Relaxed structures from a DFT study of these cases:
- methoxo(methyl)bis(methylcyclopentadienyl)hafnium adsorbed on a full inhibitor layer of acetylacetone (enol) (bound by Hacac → C5H7O2* + ½ H2; 2.7 per nm²) on bare W(110)
- the reaction Hf(MeCp)2Me(OMe) → C14H19HfO* + H* (by C-H scission; Hf(MeCp)2Me(OMe) = methoxo(methyl)bis(methylcyclopentadienyl)hafnium) at a full inhibitor layer of acetylacetone (enol) (bound by Hacac → C5H7O2* + ½ H2; 2.7 per nm²) on bare W(110)
- the reaction Hf(MeCp)2Me(OMe) → Hf(MeCp)2(OMe)* + Me* (Hf(MeCp)2Me(OMe) = methoxo(methyl)bis(methylcyclopentadienyl)hafnium) at a full inhibitor layer of acetylacetone (enol) (bound by Hacac → C5H7O2* + ½ H2; 2.7 per nm²) on bare W(110)
- the reaction [C5H7O2]* + Hf(MeCp)2Me(OMe) → Me* + [C5H7O2]Hf(MeCp)2(OMe)* (Hf(MeCp)2Me(OMe) = methoxo(methyl)bis(methylcyclopentadienyl)hafnium) at a full inhibitor layer of acetylacetone (enol) (bound by Hacac → C5H7O2* + ½ H2; 2.7 per nm²) on bare W(110)
- methoxo(methyl)bis(methylcyclopentadienyl)hafnium adsorbed on a full inhibitor layer of acetylacetone (enol) (bound by Hacac → C5H7O2* + ½ H2; 2.7 per nm²), less one molecule per cell, on bare W(110)
- the reaction Hf(MeCp)2Me(OMe) → Hf(MeCp)2(OMe)* + Me* (Hf(MeCp)2Me(OMe) = methoxo(methyl)bis(methylcyclopentadienyl)hafnium) at a full inhibitor layer of acetylacetone (enol) (bound by Hacac → C5H7O2* + ½ H2; 2.7 per nm²), less one molecule per cell, on bare W(110)

They can include metastable forms and reference structures, such as a clean host or a free molecule. Learned potentials proposed many of the starting structures, and made any amorphous part.

A slab (C34H48HfO9W84), relaxed in r2SCAN+rVV10 with the first 42 atoms held:
176
Lattice="12.9382 0 0 -5.9863 11.47 0 0 0 30" pbc="T T F"
W 3.862 0.273 6
W 11.586 0.819 6
W 6.373 1.365 6
W 1.159 1.912 6
W 8.883 2.458 6
W 3.669 3.004 6
W -1.545 3.55 6
W 6.179 4.096 6
W 0.965 4.643 6
W 8.69 5.189 6
W 3.476 5.735 6
W -1.738 6.281 6
W 5.986 6.827 6
W 0.772 7.374 6
W 8.497 7.92 6
W 3.283 8.466 6
W -1.931 9.012 6
W 5.793 9.558 6
W 0.579 10.104 6
W -4.635 10.651 6
W 3.09 11.197 6
W 0 0 8.235
W 7.724 0.546 8.235
W 2.51 1.092 8.235
W 10.235 1.639 8.235
W 5.021 2.185 8.235
W -0.193 2.731 8.235
W 7.531 3.277 8.235
W 2.317 3.823 8.235
W 10.042 4.37 8.235
W 4.828 4.916 8.235
W -0.386 5.462 8.235
W 7.338 6.008 8.235
W 2.124 6.554 8.235
W -3.09 7.101 8.235
W 4.635 7.647 8.235
W -0.579 8.193 8.235
W 7.145 8.739 8.235
W 1.931 9.285 8.235
W -3.283 9.832 8.235
W 4.441 10.378 8.235
W -0.772 10.924 8.235
W 11.598 0.826 10.449
W 8.668 5.19 10.445
W 0.753 7.372 10.432
W 5.782 9.562 10.44
W 3.102 11.187 10.45
W 3.839 0.277 10.464
W 6.367 1.347 10.514
W 1.153 1.893 10.502
W 8.86 2.456 10.464
W 3.654 3.007 10.47
W -1.542 3.53 10.496
W 6.163 4.063 10.492
W 0.945 4.642 10.464
W 3.475 5.714 10.511
W -1.753 6.258 10.464
W 5.981 6.821 10.468
W 8.516 7.924 10.492
W 3.268 8.442 10.459
W -1.921 8.997 10.45
W 0.599 10.114 10.481
W -4.638 10.631 10.519
W 4.439 10.298 12.531
W 2.519 1.03 12.624
W 7.56 3.255 12.634
W -0.386 5.466 12.625
W 7.357 5.965 12.592
W 2.063 6.567 12.645
W -0.571 8.144 12.563
W -0.809 10.888 12.639
W 7.865 0.51 12.706
W 10.209 1.596 12.654
W -0.137 2.774 12.727
W 2.267 3.785 12.717
W 9.982 4.362 12.672
W 4.914 4.951 12.715
W -3.096 7.093 12.681
W 4.671 7.618 12.678
W 7.051 8.698 12.657
W 1.894 9.279 12.671
W -3.166 9.79 12.731
W 4.979 2.106 12.806
W 6.904 11.388 12.822
O 11.975 1.486 14.135
O 7.504 1.901 14.246
O 4.122 3.723 14.152
O -0.619 4.19 14.286
O 4.538 6.384 14.341
O -3.546 8.42 14.322
O 1.511 10.645 14.325
O -3.604 11.175 14.29
C 2.361 5.309 14.619
C 3.157 6.552 14.628
C 0.126 10.697 14.639
C 5.519 0.559 14.742
C 10.68 1.635 14.731
C 6.152 1.892 14.694
C 10.227 3.011 14.748
C -1.99 4.274 14.686
C 8.01 8.434 14.657
C 2.844 3.927 14.77
C 7.418 9.744 14.825
C -4.952 11.092 14.757
H 1.423 5.414 15.162
H 7.86 6.351 15.185
H 4.585 0.546 15.299
H 9.269 3.095 15.254
H -0.009 8.651 15.268
H 6.5 9.706 15.404
H -1.776 6.223 15.532
H 4.619 11.122 15.519
C 7.596 7.336 15.6
H 3.424 8.451 15.599
C -0.302 9.649 15.625
H 0.82 1.539 15.713
H 6.273 3.799 15.681
H 6.516 7.35 15.749
H -1.386 9.658 15.727
C 10.316 0.668 15.809
C -2.144 5.237 15.828
C 2.967 7.477 15.799
H 9.231 0.673 15.927
C 6.071 2.752 15.927
C 0.831 0.484 15.972
H 2.942 2.197 16.03
H 1.905 7.635 15.989
C 2.677 3.253 16.088
H 9.747 5.338 16.113
H 5.101 2.69 16.408
H 1.635 3.332 16.399
H -0.11 0.241 16.46
H 6.825 2.408 16.644
H 8.102 7.437 16.569
H 0.153 9.803 16.613
H 1.639 0.308 16.691
H -1.576 4.893 16.704
H 3.425 7.05 16.701
H 10.776 0.916 16.774
H -3.238 9.971 16.758
H 3.295 3.736 16.855
H -1.764 7.779 17.148
H 4.368 0.543 17.344
H 6.999 0.073 17.59
C -3.296 9.319 17.615
C -2.536 8.143 17.809
H 0.3 7.4 18.034
C 4.414 0.528 18.423
H 1.624 8.535 18.35
C 6.992 0.263 18.665
C -4.184 9.444 18.713
H 7.556 1.184 18.839
C 0.767 8.026 18.809
H -4.911 10.227 18.86
H 2.29 0.858 19.03
C -2.93 7.541 19.026
H 10.041 5.405 19.148
C 5.6 0.397 19.187
H 1.535 10.918 19.161
C 3.319 0.702 19.314
O -0.127 8.945 19.34
H -1.329 6.161 19.423
C -2.401 6.268 19.601
H 1.148 7.364 19.595
C -3.948 8.355 19.582
Hf -1.851 9.793 19.577
C 5.221 0.413 20.545
H 8.492 8.173 20.522
C 3.818 0.613 20.625
H -2.572 6.219 20.676
H 5.889 0.285 21.384
H 3.24 0.672 21.534
C -2.122 9.255 21.749
H -2.099 8.169 21.887
H -3.054 9.614 22.198
H -1.301 9.674 22.34

A slab (C34H48HfO9W84), relaxed in r2SCAN+rVV10 with the first 42 atoms held:
176
Lattice="12.9382 0 0 -5.9863 11.47 0 0 0 30" pbc="T T F"
W 3.862 0.273 6
W 11.586 0.819 6
W 6.373 1.365 6
W 1.159 1.912 6
W 8.883 2.458 6
W 3.669 3.004 6
W -1.545 3.55 6
W 6.179 4.096 6
W 0.965 4.643 6
W 8.69 5.189 6
W 3.476 5.735 6
W -1.738 6.281 6
W 5.986 6.827 6
W 0.772 7.374 6
W 8.497 7.92 6
W 3.283 8.466 6
W -1.931 9.012 6
W 5.793 9.558 6
W 0.579 10.104 6
W -4.635 10.651 6
W 3.09 11.197 6
W 0 0 8.235
W 7.724 0.546 8.235
W 2.51 1.092 8.235
W 10.235 1.639 8.235
W 5.021 2.185 8.235
W -0.193 2.731 8.235
W 7.531 3.277 8.235
W 2.317 3.823 8.235
W 10.042 4.37 8.235
W 4.828 4.916 8.235
W -0.386 5.462 8.235
W 7.338 6.008 8.235
W 2.124 6.554 8.235
W -3.09 7.101 8.235
W 4.635 7.647 8.235
W -0.579 8.193 8.235
W 7.145 8.739 8.235
W 1.931 9.285 8.235
W -3.283 9.832 8.235
W 4.441 10.378 8.235
W -0.772 10.924 8.235
W 11.606 0.827 10.443
W 8.86 2.458 10.447
W 8.673 5.19 10.447
W 0.76 7.369 10.434
W 3.266 8.446 10.434
W -1.918 9.001 10.446
W 5.785 9.562 10.424
W 3.096 11.183 10.431
W 3.842 0.291 10.481
W 6.359 1.346 10.523
W 1.154 1.9 10.542
W 3.646 3.028 10.527
W -1.553 3.536 10.474
W 6.162 4.061 10.489
W 0.951 4.623 10.507
W 3.464 5.708 10.524
W -1.749 6.251 10.47
W 5.987 6.825 10.451
W 8.528 7.932 10.477
W 0.594 10.11 10.472
W -4.641 10.635 10.525
W 4.441 10.289 12.495
W 2.565 1.043 12.642
W 10.18 1.565 12.611
W 7.56 3.246 12.596
W -0.408 5.52 12.608
W 7.372 5.984 12.56
W -0.571 8.149 12.574
W 7.063 8.716 12.628
W 1.895 9.262 12.635
W -0.797 10.863 12.636
W 7.84 0.483 12.695
W 9.949 4.354 12.705
W 4.965 4.951 12.698
W 2.103 6.551 12.656
W -3.105 7.099 12.662
W 4.657 7.638 12.661
W -3.165 9.798 12.746
W -0.131 2.734 12.792
W 4.964 2.125 12.875
W 2.213 3.812 12.95
W 6.939 11.365 12.868
O 11.781 1.386 14.106
O -1.087 4.225 14.123
O 7.34 1.83 14.166
O -3.558 8.411 14.33
O 1.546 10.574 14.314
O -3.589 11.145 14.318
O 4.52 3.924 14.357
O 4.767 6.508 14.352
C 2.623 5.471 14.644
C 3.392 6.75 14.562
C 7.986 8.399 14.611
C 10.491 1.494 14.715
C 7.363 9.733 14.692
C 0.172 10.554 14.66
C 5.513 0.348 14.824
C 6.048 1.713 14.78
C 9.992 2.849 14.804
C 1.072 2.936 14.765
C 10.6 4.158 14.77
C -4.933 11.065 14.807
H 0.216 2.29 14.941
C 3.299 4.196 14.919
H 0.082 8.463 15.135
H 1.872 2.331 15.16
H 9.012 2.866 15.273
H 1.756 5.571 15.296
H 7.849 6.367 15.314
H 6.456 9.691 15.293
H 4.452 10.915 15.279
H 4.568 0.281 15.361
H 0.869 3.81 15.388
H -2.279 6.168 15.495
H 3.694 8.639 15.547
C 7.593 7.381 15.646
C -0.211 9.429 15.572
C 10.167 0.423 15.699
C 3.197 7.684 15.733
H -1.29 9.422 15.72
C -2.531 5.157 15.823
H 6.516 7.406 15.811
H 9.09 0.402 15.874
H 2.139 7.884 15.9
H 6.315 3.492 15.98
C 6.161 2.417 16.108
C 0.968 0.102 16.23
H 9.398 5.129 16.23
C 3.239 3.701 16.338
H 1.497 1.038 16.386
H 3.369 2.618 16.407
H -0.071 0.243 16.531
H 0.293 9.521 16.546
H 7.025 1.991 16.636
H -0.162 6.841 16.591
H 3.62 7.236 16.643
H 8.112 7.569 16.597
H 10.686 0.544 16.659
H 5.289 2.253 16.734
H -1.806 4.924 16.704
H 2.3 3.966 16.815
H 4.055 4.178 16.891
H -4.578 10.822 16.902
H -1.089 2.554 16.955
H -2.613 8.057 17.075
H 9.072 2.789 17.547
C -0.169 6.82 17.672
C -1.076 2.744 18.018
C -2.27 8.321 18.076
H -1.99 9.378 18.051
H 7.801 5.133 18.187
H 1.639 5.609 18.153
H 1.081 3.136 18.413
H 9.168 1.292 18.46
C 9.329 2.371 18.522
C 0.79 6.179 18.498
C -1.111 7.484 18.508
C 0.076 3.041 18.793
H -3.107 8.213 18.767
C 10.739 2.682 18.895
Hf -1.419 5.044 18.856
O 9.655 5.48 18.996
C 8.271 5.608 19.056
H 7.975 6.663 19.068
H 8.63 2.772 19.257
C 0.425 6.4 19.843
C -0.746 7.204 19.848
H 7.877 5.13 19.96
C -0.329 3.21 20.134
C 11.208 2.987 20.196
H 0.95 6.039 20.714
H -1.276 7.549 20.725
H 0.312 3.446 20.969
H 10.593 3.044 21.083

A slab (C34H48HfO9W84), relaxed in r2SCAN+rVV10 with the first 42 atoms held:
176
Lattice="12.9382 0 0 -5.9863 11.47 0 0 0 30" pbc="T T F"
W 3.862 0.273 6
W 11.586 0.819 6
W 6.373 1.365 6
W 1.159 1.912 6
W 8.883 2.458 6
W 3.669 3.004 6
W -1.545 3.55 6
W 6.179 4.096 6
W 0.965 4.643 6
W 8.69 5.189 6
W 3.476 5.735 6
W -1.738 6.281 6
W 5.986 6.827 6
W 0.772 7.374 6
W 8.497 7.92 6
W 3.283 8.466 6
W -1.931 9.012 6
W 5.793 9.558 6
W 0.579 10.104 6
W -4.635 10.651 6
W 3.09 11.197 6
W 0 0 8.235
W 7.724 0.546 8.235
W 2.51 1.092 8.235
W 10.235 1.639 8.235
W 5.021 2.185 8.235
W -0.193 2.731 8.235
W 7.531 3.277 8.235
W 2.317 3.823 8.235
W 10.042 4.37 8.235
W 4.828 4.916 8.235
W -0.386 5.462 8.235
W 7.338 6.008 8.235
W 2.124 6.554 8.235
W -3.09 7.101 8.235
W 4.635 7.647 8.235
W -0.579 8.193 8.235
W 7.145 8.739 8.235
W 1.931 9.285 8.235
W -3.283 9.832 8.235
W 4.441 10.378 8.235
W -0.772 10.924 8.235
W 8.672 5.191 10.447
W -1.919 8.995 10.446
W 5.781 9.559 10.44
W 3.092 11.189 10.444
W 3.835 0.284 10.473
W 11.59 0.831 10.455
W 6.368 1.358 10.511
W 1.146 1.88 10.5
W 8.857 2.467 10.466
W 3.652 3.009 10.459
W -1.537 3.54 10.5
W 6.165 4.074 10.479
W 0.962 4.661 10.467
W 3.487 5.754 10.493
W -1.745 6.259 10.466
W 5.988 6.814 10.461
W 0.768 7.379 10.456
W 8.515 7.923 10.482
W 3.269 8.443 10.478
W 0.597 10.115 10.485
W -4.632 10.635 10.515
W 4.446 10.355 12.509
W 10.184 1.619 12.625
W 2.34 3.803 12.577
W 7.329 5.973 12.597
W -0.571 8.123 12.58
W 7.072 8.722 12.63
W -0.816 10.869 12.635
W 7.833 0.52 12.7
W 2.521 1.07 12.667
W -0.154 2.767 12.696
W 7.54 3.268 12.653
W 9.981 4.371 12.688
W 4.862 4.958 12.678
W -0.34 5.465 12.65
W -3.098 7.089 12.655
W 1.893 9.262 12.686
W -3.161 9.795 12.737
W 4.987 2.154 12.796
W 2.128 6.542 12.784
W 4.659 7.674 12.778
W 6.934 11.417 12.838
O 12.091 1.495 14.206
O 7.529 1.925 14.278
O -0.551 4.191 14.347
O -3.546 8.4 14.324
O 1.425 10.669 14.306
O -3.593 11.107 14.305
C 3.069 2.513 14.387
H 2.456 3.424 14.648
C 8.001 8.4 14.623
C 0.044 10.747 14.637
C 5.484 0.627 14.683
C 10.762 1.598 14.696
C 6.17 1.937 14.705
H 4.076 2.778 14.747
C -1.924 4.231 14.682
C 3.064 7.536 14.739
O 4.462 7.651 14.713
C 10.286 2.966 14.754
O 4.664 4.975 14.792
C 7.392 9.709 14.791
C -4.942 11.047 14.77
C 2.572 6.094 14.928
H 2.687 1.749 15.065
H 9.322 3.04 15.249
H 7.839 6.312 15.154
H 4.559 0.642 15.255
H -0.326 8.744 15.342
H 4.635 11.032 15.308
H -1.876 6.266 15.362
H 6.468 9.66 15.36
C 3.675 5.338 15.478
H 1.698 6.081 15.58
C 7.577 7.302 15.562
H 2.818 9.496 15.639
C 10.35 0.555 15.687
C -2.225 5.279 15.68
H 6.497 7.328 15.711
C -0.463 9.782 15.668
H 9.265 0.577 15.8
C 2.575 8.453 15.838
H -1.536 9.938 15.782
H 0.938 1.44 15.9
H 6.489 3.689 15.904
C 6.136 2.663 16.028
H 9.662 5.314 15.956
H 1.507 8.37 15.993
C 0.893 0.361 16.052
H -0.062 0.141 16.525
H 5.136 2.69 16.46
H 8.081 7.396 16.532
H 0.028 9.917 16.644
H 1.689 0.062 16.746
H 10.814 0.68 16.674
H 6.792 2.133 16.732
H -1.61 5.062 16.654
H -1.187 2.683 16.83
H 3.094 8.155 16.759
H -2.698 8.107 16.856
C 3.719 5.065 16.953
H -0.08 7.181 17.001
H 3.143 4.159 17.177
H 4.745 4.905 17.28
H 3.269 5.889 17.507
H 7.721 4.965 17.6
H 9.072 2.493 17.728
C -1.072 2.855 17.89
C -2.644 8.353 17.917
H 1.04 3.548 18.012
C -0.36 7.095 18.041
H -2.463 9.43 17.987
H -3.615 8.151 18.371
C 0.116 3.312 18.52
C 8.027 5.266 18.608
C -1.561 7.603 18.617
H 9.464 1.064 18.675
C 9.485 2.157 18.68
O 9.415 5.249 18.72
Hf -1.615 5.101 18.8
H 7.631 6.271 18.798
C 10.876 2.659 18.884
H 1.38 6.038 18.948
C 0.419 6.514 19.072
H 7.57 4.573 19.323
H 8.826 2.501 19.478
C -0.133 3.416 19.9
C -1.529 7.284 19.993
C -1.487 3.047 20.129
C -0.316 6.601 20.277
H 0.566 3.746 20.653
H -2.312 7.506 20.703
H 10.956 3.002 21.088
H 0.001 6.249 21.247

A slab (C20H28O8W84), relaxed in r2SCAN+rVV10 with the first 42 atoms held:
140
Lattice="12.9382 0 0 -5.9863 11.47 0 0 0 25" pbc="T T F"
W 3.862 0.273 6
W 11.586 0.819 6
W 6.373 1.365 6
W 1.159 1.912 6
W 8.883 2.458 6
W 3.669 3.004 6
W -1.545 3.55 6
W 6.179 4.096 6
W 0.965 4.643 6
W 8.69 5.189 6
W 3.476 5.735 6
W -1.738 6.281 6
W 5.986 6.827 6
W 0.772 7.374 6
W 8.497 7.92 6
W 3.283 8.466 6
W -1.931 9.012 6
W 5.793 9.558 6
W 0.579 10.104 6
W -4.635 10.651 6
W 3.09 11.197 6
W 0 0 8.235
W 7.724 0.546 8.235
W 2.51 1.092 8.235
W 10.235 1.639 8.235
W 5.021 2.185 8.235
W -0.193 2.731 8.235
W 7.531 3.277 8.235
W 2.317 3.823 8.235
W 10.042 4.37 8.235
W 4.828 4.916 8.235
W -0.386 5.462 8.235
W 7.338 6.008 8.235
W 2.124 6.554 8.235
W -3.09 7.101 8.235
W 4.635 7.647 8.235
W -0.579 8.193 8.235
W 7.145 8.739 8.235
W 1.931 9.285 8.235
W -3.283 9.832 8.235
W 4.441 10.378 8.235
W -0.772 10.924 8.235
W 3.838 0.277 10.448
W 11.595 0.828 10.45
W 3.669 3.012 10.448
W 8.67 5.194 10.437
W -1.925 8.996 10.445
W 5.781 9.559 10.442
W 3.095 11.195 10.45
W 6.38 1.349 10.501
W 1.151 1.89 10.498
W 8.865 2.457 10.462
W -1.538 3.535 10.501
W 6.173 4.073 10.469
W 0.967 4.653 10.485
W 3.475 5.733 10.513
W -1.756 6.261 10.468
W 5.984 6.81 10.464
W 0.765 7.371 10.458
W 8.506 7.927 10.497
W 3.268 8.433 10.481
W 0.605 10.111 10.481
W -4.643 10.632 10.52
W 4.434 10.343 12.518
W 2.56 1.115 12.615
W 7.562 3.277 12.626
W -0.381 5.499 12.629
W 7.309 5.969 12.589
W -0.594 8.143 12.575
W -0.815 10.873 12.608
W 7.837 0.521 12.736
W 10.196 1.613 12.664
W 4.993 2.134 12.719
W -0.141 2.802 12.727
W 2.309 3.814 12.661
W 9.953 4.367 12.677
W 4.87 4.912 12.739
W -3.126 7.101 12.678
W 4.654 7.657 12.712
W 7.039 8.727 12.68
W 1.88 9.291 12.674
W -3.166 9.805 12.706
W 2.078 6.56 12.807
W 6.909 11.418 12.822
O 11.988 1.511 14.143
O 7.329 1.942 14.211
O -3.547 11.212 14.229
O -0.665 4.205 14.274
O -3.569 8.475 14.305
O 1.396 10.673 14.345
C 2.251 4.909 14.516
C 2.851 7.496 14.592
C 0.005 10.731 14.646
C 5.373 0.58 14.673
C 10.69 1.637 14.736
C 5.971 1.928 14.698
C -2.032 4.281 14.686
O 4.138 7.704 14.704
C 7.991 8.529 14.661
C -4.884 11.194 14.717
C 10.205 3.002 14.751
O 4.591 4.962 14.785
C 7.422 9.872 14.789
H 1.342 4.855 15.117
H 4.417 0.553 15.188
H 9.247 3.068 15.261
C 3.415 4.875 15.3
H 7.877 6.499 15.347
H -0.293 8.701 15.32
H 6.523 9.865 15.4
H 4.64 11.114 15.504
H -1.834 6.222 15.577
H 1.26 1.643 15.671
C 7.607 7.505 15.693
C -0.484 9.726 15.652
C 10.346 0.658 15.809
C -2.187 5.223 15.847
H -1.561 9.834 15.777
C 1.015 0.609 15.931
H 6.251 3.672 15.92
H 1.172 7.277 15.939
H 6.53 7.522 15.865
C 2.145 7.762 15.89
H 9.265 0.664 15.954
C 5.928 2.635 16.019
H 2.007 8.843 15.987
H 9.702 5.296 16.136
H 0.02 0.589 16.371
H 4.917 2.624 16.42
H 8.133 7.693 16.639
H 0.005 9.868 16.626
H 1.73 0.254 16.682
H 6.582 2.112 16.73
H -1.612 4.863 16.71
H 2.783 7.44 16.717
H 10.829 0.893 16.766
C 3.341 4.681 16.786
H 3.119 3.632 17.001
H 2.523 5.265 17.206
H 4.283 4.943 17.264

A slab (C20H28O8W84), relaxed in r2SCAN+rVV10 with the first 42 atoms held:
140
Lattice="12.9382 0 0 -5.9863 11.47 0 0 0 25" pbc="T T F"
W 3.862 0.273 6
W 11.586 0.819 6
W 6.373 1.365 6
W 1.159 1.912 6
W 8.883 2.458 6
W 3.669 3.004 6
W -1.545 3.55 6
W 6.179 4.096 6
W 0.965 4.643 6
W 8.69 5.189 6
W 3.476 5.735 6
W -1.738 6.281 6
W 5.986 6.827 6
W 0.772 7.374 6
W 8.497 7.92 6
W 3.283 8.466 6
W -1.931 9.012 6
W 5.793 9.558 6
W 0.579 10.104 6
W -4.635 10.651 6
W 3.09 11.197 6
W 0 0 8.235
W 7.724 0.546 8.235
W 2.51 1.092 8.235
W 10.235 1.639 8.235
W 5.021 2.185 8.235
W -0.193 2.731 8.235
W 7.531 3.277 8.235
W 2.317 3.823 8.235
W 10.042 4.37 8.235
W 4.828 4.916 8.235
W -0.386 5.462 8.235
W 7.338 6.008 8.235
W 2.124 6.554 8.235
W -3.09 7.101 8.235
W 4.635 7.647 8.235
W -0.579 8.193 8.235
W 7.145 8.739 8.235
W 1.931 9.285 8.235
W -3.283 9.832 8.235
W 4.441 10.378 8.235
W -0.772 10.924 8.235
W 8.669 5.189 10.445
W 0.753 7.374 10.432
W -1.92 8.998 10.449
W 5.781 9.562 10.439
W 3.84 0.278 10.466
W 11.599 0.826 10.451
W 6.368 1.347 10.516
W 1.152 1.893 10.501
W 8.861 2.457 10.465
W 3.654 3.008 10.47
W -1.541 3.531 10.497
W 6.163 4.064 10.491
W 0.945 4.642 10.464
W 3.475 5.715 10.51
W -1.753 6.258 10.464
W 5.98 6.82 10.466
W 8.516 7.924 10.492
W 3.267 8.443 10.458
W 0.598 10.116 10.483
W -4.638 10.631 10.519
W 3.102 11.187 10.451
W 4.439 10.299 12.531
W 2.518 1.033 12.622
W 7.559 3.255 12.635
W -0.387 5.466 12.626
W 7.357 5.964 12.588
W 2.065 6.569 12.643
W -0.572 8.145 12.562
W -0.81 10.889 12.649
W 7.864 0.512 12.705
W 10.21 1.598 12.655
W -0.133 2.775 12.729
W 2.267 3.785 12.714
W 9.982 4.364 12.674
W 4.916 4.952 12.714
W -3.095 7.092 12.68
W 4.67 7.619 12.678
W 7.051 8.694 12.657
W 1.893 9.278 12.674
W -3.16 9.789 12.728
W 4.981 2.107 12.807
W 6.907 11.385 12.827
O 11.992 1.488 14.144
O 7.51 1.903 14.249
O 4.128 3.725 14.156
O -0.616 4.195 14.289
O 4.541 6.386 14.341
O -3.542 8.427 14.315
O 1.492 10.648 14.317
O -3.601 11.173 14.275
C 2.363 5.312 14.614
C 3.16 6.554 14.627
C 8.013 8.432 14.647
C 5.51 0.574 14.741
C 10.693 1.632 14.73
C 6.159 1.898 14.695
C 10.233 3.007 14.74
C -1.988 4.275 14.687
C 0.109 10.705 14.651
C 2.847 3.929 14.766
C 7.412 9.748 14.791
C -4.945 11.091 14.75
H 9.274 3.087 15.245
H 1.425 5.415 15.157
H 4.592 0.57 15.325
H 7.912 6.376 15.276
H -0.022 8.684 15.366
H 6.498 9.71 15.376
H 4.634 11.122 15.52
H -1.787 6.215 15.586
C 7.636 7.373 15.646
H 3.412 8.457 15.594
H 6.3 3.792 15.706
C -0.287 9.696 15.694
C 10.33 0.668 15.809
H 0.881 1.506 15.776
C -2.147 5.216 15.848
H 6.559 7.376 15.816
C 2.972 7.477 15.801
H 9.245 0.672 15.929
C 6.079 2.746 15.936
H -1.365 9.723 15.859
C 0.86 0.442 15.995
H 2.946 2.206 16.034
H 1.911 7.619 16.009
C 2.675 3.261 16.085
H 9.741 5.295 16.129
H 5.101 2.693 16.401
H 1.63 3.336 16.388
H -0.09 0.211 16.471
H 8.157 7.534 16.599
H 0.23 9.898 16.642
H 1.662 0.204 16.704
H 6.821 2.379 16.656
H -1.582 4.851 16.716
H 3.452 7.056 16.693
H 10.793 0.917 16.771
H 3.284 3.754 16.852
